Relaxed structures from a DFT study of the recoil ejection of O from the surface of initially bare TiN(100), then modified (added O: 2.8 per nm²)

They can include metastable forms, forms that only their symmetry keeps from distorting, and reference structures, such as a clean host or a free molecule. Many lattices were held, and may come from another functional. Learned potentials proposed many of the starting structures, and made any amorphous part.

A slab (32 N, 2 O and 32 Ti atoms), relaxed in r2SCAN with the first 32 atoms held:
66
Lattice="8.4487 0 0 0 8.4487 0 0 0 22.5" pbc="T T F"
N 0 0 2
Ti 2.112 0 2
N 4.224 0 2
Ti 6.337 0 2
Ti 0 2.112 2
N 2.112 2.112 2
Ti 4.224 2.112 2
N 6.337 2.112 2
N 0 4.224 2
Ti 2.112 4.224 2
N 4.224 4.224 2
Ti 6.337 4.224 2
Ti 0 6.337 2
N 2.112 6.337 2
Ti 4.224 6.337 2
N 6.337 6.337 2
Ti 0 0 4.112
N 2.112 0 4.112
Ti 4.224 0 4.112
N 6.337 0 4.112
N 0 2.112 4.112
Ti 2.112 2.112 4.112
N 4.224 2.112 4.112
Ti 6.337 2.112 4.112
Ti 0 4.224 4.112
N 2.112 4.224 4.112
Ti 4.224 4.224 4.112
N 6.337 4.224 4.112
N 0 6.337 4.112
Ti 2.112 6.337 4.112
N 4.224 6.337 4.112
Ti 6.337 6.337 4.112
N 4.225 0 6.24
N 0 4.225 6.24
N 0 0 6.3
Ti 2.167 0 6.282
Ti 6.282 0 6.282
N 2.112 2.112 6.26
Ti 4.224 2.058 6.282
N 6.337 2.112 6.259
Ti 0 2.167 6.282
Ti 2.057 4.225 6.282
N 4.224 4.225 6.3
Ti 6.392 4.224 6.282
Ti 0 6.282 6.282
N 2.112 6.337 6.26
N 6.337 6.337 6.26
Ti 4.224 6.392 6.282
Ti 0 0 8.292
Ti 2.113 2.112 8.297
Ti 6.336 2.112 8.297
Ti 4.224 4.225 8.292
Ti 2.112 6.336 8.297
Ti 6.337 6.337 8.297
N 2.09 0 8.394
N 6.358 0 8.395
N 0 2.09 8.394
N 4.224 2.134 8.395
N 2.134 4.224 8.395
N 6.314 4.224 8.394
N 4.224 6.314 8.394
N 0 6.358 8.395
Ti 8.447 4.223 8.911
Ti 4.223 8.447 8.911
O 8.444 4.22 10.56
O 4.22 8.445 10.56
